Relaxed structures: I41/amd TiO2(112) on Pnma Ba3GeO(010)

2 cells of TiO2(112) on 1 of Ba3GeO(010), with [1-31] along [001]; the film is strained by −0.2% and −2.4% in the plane and +1.5% along its normal. The learned potential PET-MAD placed the film on the substrate, for up to three pairs of terminations. DFT then relaxed up to 6 Å on each side of the interface, with the rest of the substrate held and the rest of the film rigid, and the same atoms of each slab alone.

The interface (30 Ba, 10 Ge, 74 O and 32 Ti atoms), relaxed in r2SCAN+rVV10:
146
Lattice="7.5074 0 0 0 7.5859 0 0 0 60.48" pbc="T T F"
Ba 5.199 1.669 7.618
O 4.145 3.684 7.556
Ba 5.694 5.381 7.725
Ba 2.91 3.92 9.696
Ba 0.664 0.147 9.876
Ge 7.208 3.423 9.854
Ge 3.862 7.307 9.952
Ba 5.333 1.646 12.108
Ba 5.843 5.399 12.083
O 0.057 7.572 12.438
O 3.684 3.782 12.533
Ba 1.61 2.164 12.928
Ba 2.143 5.957 12.928
Ge 3.682 0.236 15.201
Ba 4.296 3.687 15.201
Ge 0.071 4.029 15.201
Ba 6.965 7.48 15.201
Ba 1.61 2.164 17.473
Ba 2.143 5.957 17.473
O 0 0 17.876
O 3.754 3.793 17.876
Ba 5.364 1.629 18.279
Ba 5.897 5.422 18.279
Ba 0.542 0.106 20.551
Ge 7.436 3.557 20.551
Ba 3.212 3.899 20.551
Ge 3.825 7.35 20.551
Ba 5.364 1.629 22.824
Ba 5.897 5.422 22.824
O 0 0 23.226
O 3.754 3.793 23.226
Ba 1.61 2.164 23.629
Ba 2.143 5.957 23.629
Ge 3.682 0.236 25.902
Ba 4.296 3.687 25.902
Ge 0.071 4.029 25.902
Ba 6.965 7.48 25.902
Ba 1.61 2.164 28.174
Ba 2.143 5.957 28.174
O 3.8 3.871 28.539
O 7.479 0.098 28.57
Ba 5.748 5.702 28.785
Ba 5.46 1.869 28.939
Ge 0.182 3.943 30.551
Ge 3.611 7.531 30.753
Ba 3.532 4.019 31.532
Ba 0.31 7.547 31.485
Ba 7.366 3.65 33.571
Ba 3.821 0.531 33.761
O 5.054 2.747 33.903
O 2.506 3.217 34.118
O 0.976 1.023 34.271
O 4.372 5.506 34.311
O 7.184 6.148 34.333
Ti 4.141 3.778 35.023
Ti 0.783 7.135 35.484
Ti 1.761 2.298 35.636
Ti 5.672 6.066 35.595
O 5.708 4.426 36.219
O 2.223 0.677 36.364
O 6.857 7.382 36.516
O 0.484 3.113 36.602
O 3.039 3.369 36.552
O 1.697 5.829 36.569
O 4.419 6.892 36.719
O 5.33 2.013 36.773
Ti 5.527 0.498 37.832
Ti 6.322 3.22 37.761
Ti 1.777 4.243 37.824
Ti 2.711 7.064 37.81
O 0.133 4.519 38.669
O 2.958 5.43 38.737
O 3.917 0.67 38.778
O 6.743 1.707 38.798
O 1.517 0.19 39.079
O 2.431 3.031 39.148
O 5.24 4.018 39.079
O 6.238 6.834 39.153
Ti 7.38 0.46 40.148
Ti 2.757 1.365 40.135
Ti 3.626 4.253 40.148
Ti 6.511 5.158 40.135
O 1.122 1.616 41.145
O 3.894 2.606 41.146
O 4.876 5.409 41.145
O 0.14 6.399 41.146
O 3.464 0.198 41.507
O 6.231 1.191 41.51
O 7.218 3.991 41.507
O 2.478 4.984 41.51
Ti 4.601 1.444 42.516
Ti 7.485 2.35 42.503
Ti 0.847 5.237 42.516
Ti 3.732 6.143 42.503
O 5.85 2.6 43.513
O 1.115 3.591 43.514
O 2.096 6.393 43.513
O 4.868 7.384 43.514
O 0.685 1.182 43.875
O 3.452 2.176 43.878
O 4.439 4.975 43.875
O 7.206 5.969 43.878
Ti 1.821 2.429 44.885
Ti 4.706 3.334 44.871
Ti 5.575 6.222 44.885
Ti 0.952 7.127 44.871
O 2.089 0.782 45.882
O 3.071 3.585 45.881
O 5.843 4.575 45.882
O 6.825 7.378 45.881
O 5.413 2.167 46.243
O 0.673 3.161 46.247
O 1.66 5.96 46.243
O 4.427 6.954 46.247
Ti 5.681 0.526 47.239
Ti 1.927 4.319 47.239
Ti 6.55 3.414 47.253
Ti 2.796 7.207 47.253
O 4.014 0.807 48.228
O 6.832 1.745 48.236
O 0.26 4.6 48.228
O 3.078 5.538 48.236
O 1.619 0.295 48.607
O 2.575 3.128 48.601
O 5.373 4.088 48.607
O 6.328 6.921 48.601
Ti 0.041 0.531 49.606
Ti 2.817 1.539 49.584
Ti 3.794 4.324 49.606
Ti 6.571 5.332 49.584
O 1.199 1.696 50.656
O 3.948 2.702 50.662
O 4.953 5.489 50.656
O 0.195 6.495 50.662
O 3.473 0.281 50.864
O 6.301 1.211 50.872
O 7.227 4.073 50.864
O 2.547 5.004 50.872
Ti 4.892 1.465 51.914
Ti 7.481 2.656 51.894
Ti 1.138 5.258 51.914
Ti 3.727 6.449 51.894
O 5.893 2.593 52.901
O 1.085 3.661 52.903
O 2.139 6.386 52.901
O 4.839 7.454 52.903

The strained slab of I41/amd TiO2(112) alone (64 O and 32 Ti atoms), relaxed in r2SCAN+rVV10:
96
Lattice="7.5074 0 0 0 7.5859 0 0 0 32" pbc="T T F"
O 0.704 1.099 6.792
O 3.393 2.182 6.789
O 4.458 4.892 6.792
O 7.147 5.975 6.789
Ti 1.81 2.114 7.788
Ti 4.41 3.296 7.772
Ti 5.564 5.907 7.788
Ti 0.657 7.089 7.772
O 2.071 0.709 8.835
O 3.017 3.551 8.833
O 5.825 4.501 8.835
O 6.77 7.344 8.833
O 5.364 2.064 9.017
O 0.593 3.084 9.026
O 1.61 5.857 9.017
O 4.347 6.877 9.026
Ti 5.509 0.43 10.084
Ti 6.469 3.233 10.106
Ti 1.755 4.223 10.084
Ti 2.715 7.026 10.106
O 3.927 0.681 11.084
O 6.722 1.643 11.093
O 0.173 4.474 11.083
O 2.968 5.436 11.093
O 1.532 0.171 11.461
O 2.466 3.025 11.457
O 5.286 3.964 11.461
O 6.22 6.817 11.456
Ti 2.757 1.362 12.44
Ti 6.511 5.154 12.44
Ti 7.38 0.456 12.453
Ti 3.626 4.249 12.453
O 1.122 1.612 13.45
O 4.876 5.405 13.45
O 3.894 2.602 13.451
O 0.14 6.395 13.451
O 3.464 0.194 13.812
O 6.231 1.188 13.815
O 7.218 3.987 13.812
O 2.478 4.981 13.815
Ti 4.601 1.441 14.822
Ti 7.485 2.346 14.808
Ti 0.847 5.234 14.822
Ti 3.732 6.139 14.808
O 5.85 2.597 15.818
O 1.115 3.587 15.819
O 2.096 6.39 15.818
O 4.868 7.38 15.819
O 0.685 1.179 16.18
O 3.452 2.173 16.184
O 4.439 4.972 16.18
O 7.206 5.965 16.184
Ti 1.821 2.426 17.19
Ti 4.706 3.331 17.176
Ti 5.575 6.219 17.19
Ti 0.952 7.124 17.176
O 2.089 0.779 18.187
O 3.071 3.582 18.186
O 5.843 4.572 18.187
O 6.825 7.375 18.186
O 5.413 2.164 18.549
O 1.66 5.957 18.549
O 0.673 3.157 18.552
O 4.427 6.95 18.552
Ti 5.681 0.523 19.545
Ti 1.927 4.316 19.545
Ti 6.55 3.41 19.558
Ti 2.796 7.203 19.558
O 4.014 0.803 20.533
O 6.832 1.742 20.541
O 0.26 4.596 20.533
O 3.078 5.535 20.541
O 1.619 0.291 20.912
O 2.575 3.125 20.906
O 5.373 4.084 20.912
O 6.328 6.917 20.906
Ti 0.041 0.528 21.911
Ti 2.817 1.535 21.889
Ti 3.794 4.321 21.911
Ti 6.571 5.328 21.889
O 1.199 1.692 22.961
O 3.948 2.699 22.967
O 4.953 5.485 22.961
O 0.195 6.492 22.967
O 3.473 0.277 23.169
O 6.301 1.208 23.177
O 7.227 4.07 23.169
O 2.547 5.001 23.177
Ti 4.892 1.461 24.219
Ti 7.481 2.652 24.2
Ti 1.138 5.254 24.219
Ti 3.727 6.446 24.2
O 5.893 2.59 25.206
O 1.085 3.658 25.208
O 2.139 6.383 25.206
O 4.839 7.451 25.208
